Relaxed structures from a DFT study of the hcp Ru(0001) / about 10 Å of melt-quenched Ta3SiN2 / hcp Ru(0001) junction

They can include metastable forms and reference structures, such as a clean host or a free molecule. Learned potentials proposed many of the starting structures, and made any amorphous part.

The stack (N18Ru120Si9Ta27), relaxed in r2SCAN under constraints:
174
Lattice="9.3681 0 0 -4.6841 8.113 0 0 0 42" pbc="T T F"
Ru 3.123 0 6.5
Ru 7.807 0 6.5
Ru 0.781 1.352 6.5
Ru 5.465 1.352 6.5
Ru -1.561 2.704 6.5
Ru 3.123 2.704 6.5
Ru 0.781 4.057 6.5
Ru 5.465 4.057 6.5
Ru -1.561 5.409 6.5
Ru 3.123 5.409 6.5
Ru -3.903 6.761 6.5
Ru 0.781 6.761 6.5
Ru 0 0 8.631
Ru 4.684 0 8.631
Ru 2.342 1.352 8.631
Ru 7.026 1.352 8.631
Ru 0 2.704 8.631
Ru 4.684 2.704 8.631
Ru -2.342 4.057 8.631
Ru 2.342 4.057 8.631
Ru 0 5.409 8.631
Ru 4.684 5.409 8.631
Ru -2.342 6.761 8.631
Ru 2.342 6.761 8.631
Ru 0.774 4.051 10.74
Ru 5.458 6.765 10.749
Ru 3.126 0.005 10.774
Ru 7.808 0.015 10.754
Ru 0.785 1.348 10.762
Ru 5.459 1.356 10.753
Ru 3.133 2.705 10.763
Ru 7.798 2.702 10.771
Ru 5.459 4.046 10.756
Ru -1.567 5.418 10.753
Ru 3.122 5.403 10.763
Ru 0.781 6.768 10.758
Ru 2.362 6.791 12.836
Ru 4.684 0.015 12.909
Ru 9.357 -0.001 12.895
Ru 2.345 1.368 12.901
Ru 6.993 1.355 12.914
Ru -0.004 2.679 12.861
Ru 4.691 2.705 12.942
Ru 2.321 4.043 12.886
Ru -2.336 4.071 12.864
Ru -0.007 5.405 12.862
Ru 4.703 5.4 12.887
Ru -2.372 6.769 12.875
Ru 0.719 4.034 14.931
Ru 3.1 5.398 14.927
Ru 0.789 1.302 15.04
Ru -1.558 2.729 15.047
Ru 5.54 4.052 15.008
Ru -1.537 5.479 14.982
Ru 0.811 6.713 14.954
Ru -1.56 8.069 15.004
Ru 7.843 0.063 15.068
Ru 5.425 1.348 15.093
Ru 3.202 2.826 15.059
Ru 5.4 6.765 15.055
Si 2.473 6.742 16.847
Si 6.929 1.483 17.008
Si -0.007 2.337 17.067
Si -2.773 6.656 17.114
Ta 2.546 1.369 17.161
Ta 4.486 4.93 17.204
Ta -0.215 7.046 17.221
N 3.441 3.186 17.323
Ta -1.809 4.206 17.305
Ta 1.605 4.335 17.332
Ta 4.528 8.001 17.72
N -0.196 5.224 17.988
N 4.013 0.529 18.424
Ta 4.873 2.409 18.751
N 1.814 4.248 19.444
Ta 2.71 6.247 19.357
Ta 7.532 2.141 19.527
Ta -2.467 8.063 19.519
Ta 6.108 5.306 19.647
Ta 1.023 2.361 19.707
Ta -0.252 4.877 19.955
N -1.358 6.491 20.236
Ta 0.241 7.939 20.169
Si 4.379 8.064 20.338
Si 3.939 4.186 20.501
N 5.676 1.668 20.755
N -1.875 3.901 20.819
N 1.27 6.318 20.781
N -3.58 7.016 21.035
Ta 3.369 1.78 21.743
N 1.524 2.585 21.761
Ta 7.014 0.296 21.939
Ta 5.927 3.32 21.97
Ta 1.806 4.72 21.996
Ta -1.768 6.866 22.234
Ta -0.481 2.942 22.297
Ta 4.437 6.066 22.271
N 0.026 8.005 22.405
N -0.351 5.14 22.674
N 2.512 6.511 22.982
N 2.366 0.474 23.221
N -3.128 5.427 23.188
N 8.403 1.153 23.399
N 4.646 2.555 23.535
Ta 0.712 6.312 24.149
Ta 4.001 0.768 24.423
Ta 0.878 1.059 24.395
Ta 6.708 2.036 24.361
Ta -1.634 4.677 24.359
Si 3.802 3.896 24.497
Si 1.138 3.674 24.623
Ta 3.287 7.503 24.606
Si 5.457 6.059 24.778
N 5.949 0.099 24.886
Ru 2.555 3.368 26.544
Ru 0.163 4.815 26.513
Ru 7.183 3.364 26.635
Ru 4.851 4.695 26.595
Ru -2.18 6.152 26.571
Ru 4.881 7.513 26.647
Ru 2.526 0.702 26.681
Ru 7.134 0.743 26.738
Ru 0.16 2.113 26.667
Ru 2.46 6.066 26.66
Ru 0.186 7.502 26.66
Ru 4.858 2.054 26.751
Ru -1.397 4.793 28.746
Ru 3.291 4.751 28.727
Ru 0.937 0.747 28.793
Ru 5.611 0.715 28.826
Ru 3.272 2.064 28.792
Ru 7.987 2.079 28.79
Ru 0.946 3.428 28.769
Ru 5.647 3.432 28.809
Ru 0.947 6.114 28.777
Ru 5.652 6.115 28.751
Ru -1.405 7.463 28.782
Ru 3.29 7.451 28.77
Ru 2.502 0.713 30.904
Ru 7.194 0.711 30.909
Ru 0.162 2.078 30.913
Ru 4.84 2.08 30.905
Ru 2.5 3.427 30.893
Ru 7.193 3.43 30.902
Ru 0.157 4.773 30.883
Ru 4.838 4.782 30.897
Ru -2.183 6.125 30.903
Ru 2.509 6.116 30.908
Ru 0.159 7.467 30.907
Ru 4.845 7.473 30.89
Ru 0.939 0.717 33.03
Ru 5.623 0.717 33.03
Ru 3.281 2.069 33.03
Ru 7.965 2.069 33.03
Ru 0.939 3.421 33.03
Ru 5.623 3.421 33.03
Ru -1.404 4.773 33.03
Ru 3.281 4.773 33.03
Ru 0.939 6.125 33.03
Ru 5.623 6.125 33.03
Ru -1.404 7.477 33.03
Ru 3.281 7.477 33.03
Ru 2.5 0.717 35.161
Ru 7.184 0.717 35.161
Ru 0.158 2.069 35.161
Ru 4.842 2.069 35.161
Ru 2.5 3.421 35.161
Ru 7.184 3.421 35.161
Ru 0.158 4.773 35.161
Ru 4.842 4.773 35.161
Ru -2.184 6.125 35.161
Ru 2.5 6.125 35.161
Ru 0.158 7.477 35.161
Ru 4.842 7.477 35.161

The stack (N18Ru120Si9Ta27), relaxed in r2SCAN under constraints:
174
Lattice="9.3681 0 0 -4.6841 8.113 0 0 0 42" pbc="T T F"
Ru 3.123 0 6.5
Ru 7.807 0 6.5
Ru 0.781 1.352 6.5
Ru 5.465 1.352 6.5
Ru -1.561 2.704 6.5
Ru 3.123 2.704 6.5
Ru 0.781 4.057 6.5
Ru 5.465 4.057 6.5
Ru -1.561 5.409 6.5
Ru 3.123 5.409 6.5
Ru -3.903 6.761 6.5
Ru 0.781 6.761 6.5
Ru 0 0 8.631
Ru 4.684 0 8.631
Ru 2.342 1.352 8.631
Ru 7.026 1.352 8.631
Ru 0 2.704 8.631
Ru 4.684 2.704 8.631
Ru -2.342 4.057 8.631
Ru 2.342 4.057 8.631
Ru 0 5.409 8.631
Ru 4.684 5.409 8.631
Ru -2.342 6.761 8.631
Ru 2.342 6.761 8.631
Ru 3.125 5.413 10.75
Ru 3.114 0 10.756
Ru 0.773 1.357 10.762
Ru 5.465 1.354 10.761
Ru 3.121 2.697 10.751
Ru 7.796 2.712 10.755
Ru 0.773 4.06 10.76
Ru 5.465 4.066 10.766
Ru -1.57 5.406 10.761
Ru 0.778 6.764 10.757
Ru 5.463 6.756 10.761
Ru 3.126 8.109 10.76
Ru 4.682 0.007 12.882
Ru 2.305 1.349 12.879
Ru 7.034 1.346 12.87
Ru -0.018 2.696 12.877
Ru 4.71 2.723 12.876
Ru 2.354 4.055 12.86
Ru 6.998 4.069 12.908
Ru -0.02 5.439 12.868
Ru 4.682 5.393 12.893
Ru -2.343 6.743 12.905
Ru 2.332 6.755 12.895
Ru -4.659 8.11 12.882
Ru 5.465 1.348 14.945
Ru 3.2 2.617 14.936
Ru 0.744 4.119 14.9
Ru 3.126 0.049 14.958
Ru 7.736 2.725 14.98
Ru 3.136 5.425 14.992
Ru 5.503 6.684 15.033
Ru 0.721 6.821 15.035
Ru 3.115 8.096 14.977
Ru -1.549 5.341 15.114
Ru 0.797 1.397 15.194
Ru 5.466 4.03 15.31
Si 2.339 3.873 16.636
Si -0.069 2.896 16.783
Si 4.753 7.99 16.815
N 0.185 7.113 17.048
Ta -1.857 6.82 17.212
Si 2.15 1.302 17.278
Ta 1.973 7.967 17.334
Ta 4.612 2.491 17.435
Ta 4.29 5.512 17.465
Ta 7.085 3.82 17.611
N 6.604 1.8 17.728
Ta 0.597 5.246 17.799
N 2.451 6.278 18.407
N -3.117 5.764 18.538
N 3.653 3.885 18.832
N 1.354 1.73 18.894
Si -0.202 7.864 19.223
Ta -3.788 7.785 19.363
N 8.317 0.703 19.786
Ta 6.2 1.544 19.783
Ta 3.215 2.033 19.848
N 0.568 4.591 19.834
N 7.314 3.471 19.888
Ta -1.319 5.558 19.929
Ta 5.368 4.394 19.967
Ta -0.185 2.571 20.053
Ta 2.61 5.17 20.059
N 4.468 6.303 20.595
Si -1.887 7.778 21.057
N 2.36 3.291 21.372
Ta 3.52 7.879 21.581
N 6.475 1.191 21.811
N 1.932 6.345 21.816
Ta 0.471 7.777 21.808
Ta 6.909 3.325 22.07
Ta 0.758 4.5 22.07
Ta -3.433 6.151 22.228
Ta 1.911 1.455 22.48
Ta 3.93 3.821 22.572
Si -0.361 2.202 22.716
N -2.131 4.988 23.392
N 5.383 2.804 23.582
N 4.322 5.553 23.559
N 3.187 7.997 23.636
N 0.42 7.979 23.902
Ta 1.944 6.359 24.168
Ta -1.243 6.749 24.279
Ta 6.68 1.316 24.354
Ta 3.844 1.585 24.501
Ta 4.864 7.367 24.523
Ta -0.693 3.956 24.578
Si 2.146 3.79 24.714
Ta 5.744 4.501 24.804
Si 1.118 1.684 24.964
Ru 7.366 2.256 26.637
Ru 0.382 6.213 26.642
Ru -1.969 7.643 26.579
Ru 2.707 4.982 26.716
Ru 2.695 7.59 26.678
Ru 5.133 0.857 26.802
Ru 2.734 2.209 26.786
Ru 0.452 3.502 26.776
Ru -1.934 4.936 26.786
Ru 0.313 0.75 26.879
Ru 5.012 3.457 26.902
Ru 5.073 6.239 26.862
Ru 1.159 4.92 28.849
Ru 3.499 0.835 28.893
Ru 8.148 0.863 28.902
Ru 5.869 2.177 28.916
Ru -1.166 3.554 28.892
Ru 3.469 3.569 28.939
Ru 5.86 4.883 28.936
Ru -1.187 6.294 28.856
Ru 3.492 6.26 28.898
Ru -3.5 7.6 28.927
Ru 1.158 7.572 28.852
Ru 1.151 2.17 28.967
Ru 0.369 0.838 31.039
Ru 5.065 0.834 31.019
Ru 2.725 2.192 31.029
Ru 7.408 2.208 31.029
Ru 5.06 3.54 31.029
Ru 0.382 3.56 31.016
Ru -1.949 4.909 31.02
Ru 2.709 4.912 31.027
Ru 0.373 6.251 31.011
Ru 5.059 6.253 31.024
Ru -1.957 7.602 31.028
Ru 2.712 7.606 31.006
Ru 3.499 0.845 33.153
Ru 8.183 0.845 33.153
Ru 1.157 2.197 33.153
Ru 5.841 2.197 33.153
Ru -1.186 3.55 33.153
Ru 3.499 3.55 33.153
Ru 1.157 4.902 33.153
Ru 5.841 4.902 33.153
Ru -1.186 6.254 33.153
Ru 3.499 6.254 33.153
Ru -3.528 7.606 33.153
Ru 1.157 7.606 33.153
Ru 0.376 0.845 35.284
Ru 5.06 0.845 35.284
Ru 2.718 2.197 35.284
Ru 7.402 2.197 35.284
Ru 0.376 3.55 35.284
Ru 5.06 3.55 35.284
Ru -1.966 4.902 35.284
Ru 2.718 4.902 35.284
Ru 0.376 6.254 35.284
Ru 5.06 6.254 35.284
Ru -1.966 7.606 35.284
Ru 2.718 7.606 35.284

The stack (N18Ru120Si9Ta27), relaxed in r2SCAN under constraints:
174
Lattice="9.3681 0 0 -4.6841 8.113 0 0 0 42" pbc="T T F"
Ru 3.123 0 6.5
Ru 7.807 0 6.5
Ru 0.781 1.352 6.5
Ru 5.465 1.352 6.5
Ru -1.561 2.704 6.5
Ru 3.123 2.704 6.5
Ru 0.781 4.057 6.5
Ru 5.465 4.057 6.5
Ru -1.561 5.409 6.5
Ru 3.123 5.409 6.5
Ru -3.903 6.761 6.5
Ru 0.781 6.761 6.5
Ru 0 0 8.631
Ru 4.684 0 8.631
Ru 2.342 1.352 8.631
Ru 7.026 1.352 8.631
Ru 0 2.704 8.631
Ru 4.684 2.704 8.631
Ru -2.342 4.057 8.631
Ru 2.342 4.057 8.631
Ru 0 5.409 8.631
Ru 4.684 5.409 8.631
Ru -2.342 6.761 8.631
Ru 2.342 6.761 8.631
Ru 0.774 1.351 10.748
Ru 5.469 4.058 10.746
Ru 0.78 6.754 10.746
Ru 7.804 0.001 10.766
Ru 5.467 1.348 10.759
Ru 3.12 2.702 10.766
Ru 7.806 2.7 10.773
Ru 0.77 4.056 10.761
Ru -1.563 5.406 10.764
Ru 3.121 5.411 10.757
Ru -3.904 6.764 10.762
Ru -1.564 8.104 10.762
Ru 0.006 0.012 12.908
Ru 2.333 1.334 12.877
Ru 7.025 1.349 12.882
Ru -0.005 2.687 12.891
Ru 4.695 2.699 12.858
Ru -2.337 4.047 12.905
Ru 2.33 4.065 12.857
Ru 0.006 5.423 12.895
Ru 4.686 5.409 12.858
Ru -2.357 6.759 12.897
Ru 2.336 6.758 12.876
Ru -0.001 8.102 12.871
Ru 3.136 2.664 14.936
Ru 5.401 4.064 14.945
Ru 3.171 0.016 15.016
Ru 0.801 1.346 14.999
Ru 5.39 1.353 15.021
Ru 0.725 4.071 15.03
Ru 3.191 5.429 15.029
Ru -1.54 5.462 15.018
Ru 0.817 6.809 15.028
Ru 3.137 8.101 15.016
Ru 7.82 2.676 15.133
Ru 5.426 6.753 15.079
Si 2.276 4.025 16.72
Si 6.875 4.166 16.768
Si 6.789 1.384 16.919
Si -0.15 3.066 17.082
Si 2.465 6.792 17.063
Ta 3.697 1.427 17.258
Ta 0.073 5.745 17.284
Ta -2.542 6.889 17.26
Ta -0.192 0.338 17.396
Ta 4.565 5.196 17.507
N 1.999 0.588 18.134
N 2.997 3.327 18.165
Si 6.611 3.076 18.814
N -1.391 6.161 18.798
N 4.767 0.962 18.941
Ta 1.303 2.239 19.163
N 8.871 0.688 19.404
Ta 2.138 5.349 19.381
Ta 6.906 0.567 19.611
Ta -0.509 4.332 19.603
N 4.194 5.172 19.674
Ta 4.167 2.938 19.863
Ta 6.2 5.407 19.891
Ta 3.104 0.214 20.061
N -3.277 7.228 20.585
N 0.185 2.679 20.816
N 2.011 6.89 20.843
N 6.727 1.776 21.322
N -1.522 5.039 21.322
Ta 0.318 0.645 21.362
N 3.875 1.612 21.432
Ta 3.636 5.542 21.809
Ta 0.412 5.968 21.804
Ta 1.737 3.516 22.019
Ta -1.133 3.205 22.293
Ta -2.451 6.578 22.394
Ta 7.088 0.054 22.52
Si 2.616 1.013 22.605
Ta 5.353 2.655 22.602
N 3.662 3.868 23.127
N -0.663 1.189 23.212
N -0.599 6.362 23.632
N 3.373 6.515 23.738
N 6.564 3.773 23.758
N -3.143 6.453 24.307
Si 0.658 3.608 24.512
Ta 4.692 5.024 24.57
Ta 1.353 6.366 24.551
Ta 4.737 7.905 24.602
Si 5.442 0.978 24.709
Ta 3.059 2.558 24.664
Ta 7.771 2.161 24.847
Ta -1.633 5.002 24.862
Ta -1.555 7.803 24.895
Ru 1.044 2.164 26.487
Ru 1.06 4.906 26.76
Ru 3.533 6.322 26.824
Ru 1.015 7.679 26.822
Ru 5.814 2.236 26.893
Ru 3.508 3.655 26.879
Ru 8.137 0.829 26.95
Ru 5.831 4.967 27.038
Ru -3.537 7.656 27.027
Ru 3.429 0.999 27.054
Ru -1.252 3.601 27.056
Ru -1.276 6.309 27.121
Ru 6.559 0.902 29.033
Ru 1.879 3.613 29.013
Ru 1.881 6.305 28.958
Ru 1.867 0.935 29.065
Ru -0.412 2.233 29.078
Ru 4.244 2.302 29.106
Ru 6.562 3.6 29.089
Ru -0.388 4.953 29.118
Ru 4.22 4.991 29.096
Ru 4.237 7.642 29.106
Ru -0.414 7.691 29.114
Ru -2.805 6.31 29.151
Ru 3.451 0.918 31.2
Ru 8.131 0.909 31.185
Ru 1.117 2.272 31.188
Ru 5.8 2.251 31.202
Ru -1.225 3.602 31.197
Ru 3.44 3.622 31.187
Ru 1.132 4.969 31.197
Ru 5.786 4.956 31.213
Ru -1.215 6.319 31.205
Ru 3.434 6.319 31.193
Ru -3.573 7.684 31.219
Ru 1.13 7.662 31.197
Ru 1.888 0.909 33.329
Ru 6.572 0.909 33.329
Ru -0.454 2.262 33.329
Ru 4.23 2.262 33.329
Ru 1.888 3.614 33.329
Ru 6.572 3.614 33.329
Ru -0.454 4.966 33.329
Ru 4.23 4.966 33.329
Ru -2.796 6.318 33.329
Ru 1.888 6.318 33.329
Ru -0.454 7.67 33.329
Ru 4.23 7.67 33.329
Ru 3.449 0.909 35.46
Ru 8.133 0.909 35.46
Ru 1.107 2.262 35.46
Ru 5.791 2.262 35.46
Ru -1.235 3.614 35.46
Ru 3.449 3.614 35.46
Ru 1.107 4.966 35.46
Ru 5.791 4.966 35.46
Ru -1.235 6.318 35.46
Ru 3.449 6.318 35.46
Ru -3.577 7.67 35.46
Ru 1.107 7.67 35.46

One of the parted halves (Ru60), relaxed in r2SCAN with the first 24 atoms held:
60
Lattice="9.3681 0 0 -4.6841 8.113 0 0 0 42" pbc="T T F"
Ru 3.123 0 6.5
Ru 7.807 0 6.5
Ru 0.781 1.352 6.5
Ru 5.465 1.352 6.5
Ru -1.561 2.704 6.5
Ru 3.123 2.704 6.5
Ru 0.781 4.057 6.5
Ru 5.465 4.057 6.5
Ru -1.561 5.409 6.5
Ru 3.123 5.409 6.5
Ru -3.903 6.761 6.5
Ru 0.781 6.761 6.5
Ru 0 0 8.631
Ru 4.684 0 8.631
Ru 2.342 1.352 8.631
Ru 7.026 1.352 8.631
Ru 0 2.704 8.631
Ru 4.684 2.704 8.631
Ru -2.342 4.057 8.631
Ru 2.342 4.057 8.631
Ru 0 5.409 8.631
Ru 4.684 5.409 8.631
Ru -2.342 6.761 8.631
Ru 2.342 6.761 8.631
Ru 3.119 0 10.761
Ru 7.803 0 10.761
Ru 0.776 1.352 10.762
Ru 5.46 1.352 10.762
Ru 3.118 2.705 10.762
Ru 7.803 2.704 10.761
Ru 0.776 4.057 10.762
Ru 5.46 4.057 10.762
Ru -1.565 5.409 10.761
Ru 3.119 5.408 10.761
Ru 0.776 6.761 10.762
Ru 5.46 6.761 10.762
Ru 4.682 0 12.909
Ru 9.367 0 12.91
Ru 2.34 1.352 12.908
Ru 7.025 1.352 12.909
Ru -0.002 2.704 12.909
Ru 4.683 2.704 12.91
Ru 2.341 4.057 12.909
Ru 7.024 4.056 12.908
Ru -0.001 5.408 12.91
Ru 4.682 5.409 12.91
Ru -2.343 6.761 12.909
Ru 2.341 6.76 12.908
Ru 3.12 0 14.96
Ru 0.777 1.352 14.96
Ru 5.462 1.352 14.959
Ru 3.12 2.704 14.959
Ru 7.804 2.705 14.959
Ru 0.778 4.057 14.959
Ru 5.461 4.056 14.96
Ru -1.564 5.408 14.96
Ru 3.119 5.409 14.96
Ru 0.776 6.761 14.959
Ru 5.463 6.761 14.959
Ru 3.12 8.112 14.96

One of the parted halves (N18Ru60Si9Ta27), relaxed in r2SCAN with the first 24 atoms held:
114
Lattice="9.3681 0 0 -4.6841 8.113 0 0 0 42" pbc="T T F"
Ru 0.939 0.717 33.03
Ru 5.623 0.717 33.03
Ru 3.281 2.069 33.03
Ru 7.965 2.069 33.03
Ru 0.939 3.421 33.03
Ru 5.623 3.421 33.03
Ru -1.404 4.773 33.03
Ru 3.281 4.773 33.03
Ru 0.939 6.125 33.03
Ru 5.623 6.125 33.03
Ru -1.404 7.477 33.03
Ru 3.281 7.477 33.03
Ru 2.5 0.717 35.161
Ru 7.184 0.717 35.161
Ru 0.158 2.069 35.161
Ru 4.842 2.069 35.161
Ru 2.5 3.421 35.161
Ru 7.184 3.421 35.161
Ru 0.158 4.773 35.161
Ru 4.842 4.773 35.161
Ru -2.184 6.125 35.161
Ru 2.5 6.125 35.161
Ru 0.158 7.477 35.161
Ru 4.842 7.477 35.161
Si 2.516 6.481 16.705
Si 6.928 1.325 17.094
Si -0.154 2.096 17.083
Si -2.868 6.57 17.12
Ta 2.384 1.255 17.244
N 3.422 3.044 17.217
Ta 1.539 4.095 17.211
Ta -2.053 3.997 17.296
Ta 4.453 4.816 17.323
Ta 0.054 6.94 17.291
N -0.331 5.055 17.534
Ta 4.425 7.82 17.85
N 3.98 0.38 18.365
Ta 4.872 2.269 18.615
N 1.696 4.097 19.135
Ta 2.615 6.05 19.356
Ta 7.535 2.103 19.601
Ta -0.304 4.762 19.619
Ta 6.148 5.227 19.644
Ta -2.454 7.984 19.575
Ta 1.004 2.252 19.712
Ta 0.26 7.736 20.157
N -1.37 6.357 20.285
Si 4.304 7.959 20.379
Si 3.949 4.092 20.479
N 5.64 1.587 20.682
N 1.107 5.943 20.735
N -1.846 3.869 20.797
N -3.606 6.96 21.049
Ta 3.404 1.7 21.671
N 1.541 2.583 21.704
Ta 6.995 0.389 21.953
Ta 5.926 3.295 21.973
Ta 1.748 4.668 22.084
Ta -0.491 2.939 22.284
Ta 4.387 6.027 22.267
Ta -1.78 6.811 22.251
N 0.055 7.939 22.368
N -0.375 5.105 22.798
N 2.465 6.55 22.928
N 2.385 0.468 23.183
N 6.19 5.355 23.17
N 8.433 1.147 23.411
N 4.632 2.539 23.534
Ta 0.707 6.3 24.178
Ta 4.002 0.759 24.412
Ta 0.896 1.007 24.398
Ta 6.715 2.028 24.361
Ta -1.676 4.66 24.381
Si 3.767 3.879 24.492
Ta 3.266 7.497 24.587
Si 1.114 3.631 24.673
Si 5.424 6.05 24.761
N 5.939 0.1 24.883
Ru 0.16 4.816 26.524
Ru 2.558 3.376 26.582
Ru 4.846 4.692 26.585
Ru -2.184 6.162 26.558
Ru 4.872 7.511 26.639
Ru 2.533 0.704 26.669
Ru 7.138 0.74 26.74
Ru 0.161 2.111 26.659
Ru 4.858 2.053 26.749
Ru 7.177 3.359 26.65
Ru 2.468 6.071 26.665
Ru 0.188 7.504 26.669
Ru -1.399 4.796 28.742
Ru 3.294 4.754 28.734
Ru 5.652 6.117 28.746
Ru 0.939 0.743 28.791
Ru 5.612 0.716 28.824
Ru 3.274 2.063 28.794
Ru 7.989 2.077 28.789
Ru 0.946 3.425 28.769
Ru 5.647 3.432 28.808
Ru 0.949 6.115 28.777
Ru -1.407 7.464 28.781
Ru 3.293 7.452 28.773
Ru 2.503 0.712 30.904
Ru 7.194 0.712 30.909
Ru 0.163 2.077 30.912
Ru 4.841 2.08 30.905
Ru 2.5 3.427 30.895
Ru 7.194 3.429 30.903
Ru 0.157 4.772 30.883
Ru 4.84 4.783 30.897
Ru -2.182 6.125 30.902
Ru 2.509 6.117 30.908
Ru 0.159 7.467 30.907
Ru 4.847 7.473 30.89

One of the parted halves (NRu60Si5Ta5), relaxed in r2SCAN with the first 24 atoms held:
71
Lattice="9.3681 0 0 -4.6841 8.113 0 0 0 42" pbc="T T F"
Ru 3.123 0 6.5
Ru 7.807 0 6.5
Ru 0.781 1.352 6.5
Ru 5.465 1.352 6.5
Ru -1.561 2.704 6.5
Ru 3.123 2.704 6.5
Ru 0.781 4.057 6.5
Ru 5.465 4.057 6.5
Ru -1.561 5.409 6.5
Ru 3.123 5.409 6.5
Ru -3.903 6.761 6.5
Ru 0.781 6.761 6.5
Ru 0 0 8.631
Ru 4.684 0 8.631
Ru 2.342 1.352 8.631
Ru 7.026 1.352 8.631
Ru 0 2.704 8.631
Ru 4.684 2.704 8.631
Ru -2.342 4.057 8.631
Ru 2.342 4.057 8.631
Ru 0 5.409 8.631
Ru 4.684 5.409 8.631
Ru -2.342 6.761 8.631
Ru 2.342 6.761 8.631
Ru 0.766 1.346 10.748
Ru 3.121 2.707 10.75
Ru 5.46 1.354 10.76
Ru 7.798 2.707 10.759
Ru 0.774 4.06 10.758
Ru 5.461 4.068 10.751
Ru -1.561 5.406 10.757
Ru 3.123 5.417 10.763
Ru 0.785 6.752 10.762
Ru 5.452 6.758 10.765
Ru -1.568 8.103 10.755
Ru 3.121 8.102 10.752
Ru 2.321 1.343 12.837
Ru 2.332 4.062 12.844
Ru 0.004 0.002 12.911
Ru 7.025 1.346 12.86
Ru -0.019 2.699 12.859
Ru 4.673 2.721 12.861
Ru 7.009 4.05 12.881
Ru 0.025 5.419 12.914
Ru 4.677 5.407 12.931
Ru -2.367 6.747 12.874
Ru 2.343 6.762 12.937
Ru 0 8.092 12.855
Ru 3.159 0.007 14.971
Ru 7.804 0.018 15.036
Ru 5.41 1.347 14.96
Ru 0.797 1.362 15.024
Ru 3.119 2.639 14.951
Ru 0.817 4.019 15.002
Ru 5.484 4.011 15.039
Ru -1.543 5.402 14.978
Ru 7.764 2.703 15.071
Ru 3.108 5.4 15.143
Ru -3.871 6.788 15.128
Ru 0.791 6.814 15.116
Si 6.753 1.362 16.966
Si -0.036 2.762 17.018
Si 2.602 3.768 17.015
Si -2.13 4.125 17.019
Ta 3.802 1.412 17.104
Ta 4.837 5.321 17.118
Si 2.662 6.95 17.115
Ta 0.555 5.329 17.17
Ta -1.926 6.736 17.214
Ta 0.432 0.244 17.274
N 2.32 0.382 18.045

One of the parted halves (N17Ru60Si4Ta22), relaxed in r2SCAN with the first 24 atoms held:
103
Lattice="9.3681 0 0 -4.6841 8.113 0 0 0 42" pbc="T T F"
Ru 1.888 0.909 33.329
Ru 6.572 0.909 33.329
Ru -0.454 2.262 33.329
Ru 4.23 2.262 33.329
Ru 1.888 3.614 33.329
Ru 6.572 3.614 33.329
Ru -0.454 4.966 33.329
Ru 4.23 4.966 33.329
Ru -2.796 6.318 33.329
Ru 1.888 6.318 33.329
Ru -0.454 7.67 33.329
Ru 4.23 7.67 33.329
Ru 3.449 0.909 35.46
Ru 8.133 0.909 35.46
Ru 1.107 2.262 35.46
Ru 5.791 2.262 35.46
Ru -1.235 3.614 35.46
Ru 3.449 3.614 35.46
Ru 1.107 4.966 35.46
Ru 5.791 4.966 35.46
Ru -1.235 6.318 35.46
Ru 3.449 6.318 35.46
Ru -3.577 7.67 35.46
Ru 1.107 7.67 35.46
Si 7.059 3.212 18.583
N 2.285 2.784 18.701
Ta 0.316 2.323 18.92
N 4.987 0.878 19.098
N -2.079 6.661 19.132
Ta -0.837 5.109 19.343
N 8.899 0.575 19.498
Ta 4.192 2.724 19.517
N 3.935 4.896 19.595
Ta 1.954 4.561 19.652
Ta 6.932 0.737 19.805
Ta 5.853 5.236 19.919
Ta -1.081 8.019 20.091
N 0.592 2.81 20.769
N 2.145 6.976 20.873
N 3.654 1.954 21.233
N -1.5 4.983 21.259
N 5.28 6.661 21.294
Ta 0.399 0.663 21.385
N 6.791 1.844 21.371
Ta 0.442 6.108 21.67
Ta 3.579 5.721 21.821
Ta 1.938 3.396 22.23
Ta -0.949 3.22 22.275
Ta -2.336 6.624 22.33
Si 2.763 0.987 22.538
Ta 5.424 2.728 22.577
Ta 7.095 0.126 22.653
N 3.799 3.978 23.129
N -0.554 1.212 23.176
N -0.497 6.332 23.62
N 6.676 3.771 23.663
N 3.426 6.635 23.75
N -3.117 6.435 24.195
Si 0.764 3.607 24.559
Ta 1.392 6.356 24.55
Si 5.508 0.962 24.673
Ta 3.214 2.493 24.69
Ta 4.638 5.133 24.672
Ta -4.521 8.008 24.659
Ta 7.833 2.195 24.805
Ta -1.58 5.008 24.817
Ta -1.513 7.783 24.864
Ru 1.092 2.168 26.493
Ru 5.804 2.247 26.835
Ru 1.052 4.916 26.794
Ru 3.508 6.329 26.816
Ru 1.031 7.672 26.835
Ru 3.475 3.654 26.934
Ru 8.14 0.839 26.956
Ru -1.252 3.599 27.042
Ru 5.85 4.957 27.029
Ru -3.521 7.662 27.033
Ru 3.432 0.971 27.068
Ru -1.28 6.31 27.104
Ru 6.558 0.902 29.024
Ru 1.873 3.61 29.029
Ru 1.881 6.308 28.978
Ru 1.876 0.931 29.082
Ru -0.415 2.232 29.075
Ru 4.244 2.303 29.099
Ru 6.566 3.592 29.081
Ru -0.397 4.954 29.113
Ru 4.226 4.991 29.082
Ru -0.413 7.685 29.117
Ru 4.239 7.651 29.103
Ru -2.805 6.307 29.153
Ru 3.455 0.919 31.202
Ru 8.129 0.91 31.187
Ru 1.113 2.27 31.186
Ru 5.798 2.252 31.195
Ru -1.227 3.601 31.196
Ru 3.442 3.622 31.19
Ru 1.13 4.969 31.2
Ru 5.786 4.953 31.213
Ru -1.216 6.318 31.205
Ru 3.436 6.319 31.188
Ru -3.576 7.679 31.223
Ru 1.13 7.664 31.195
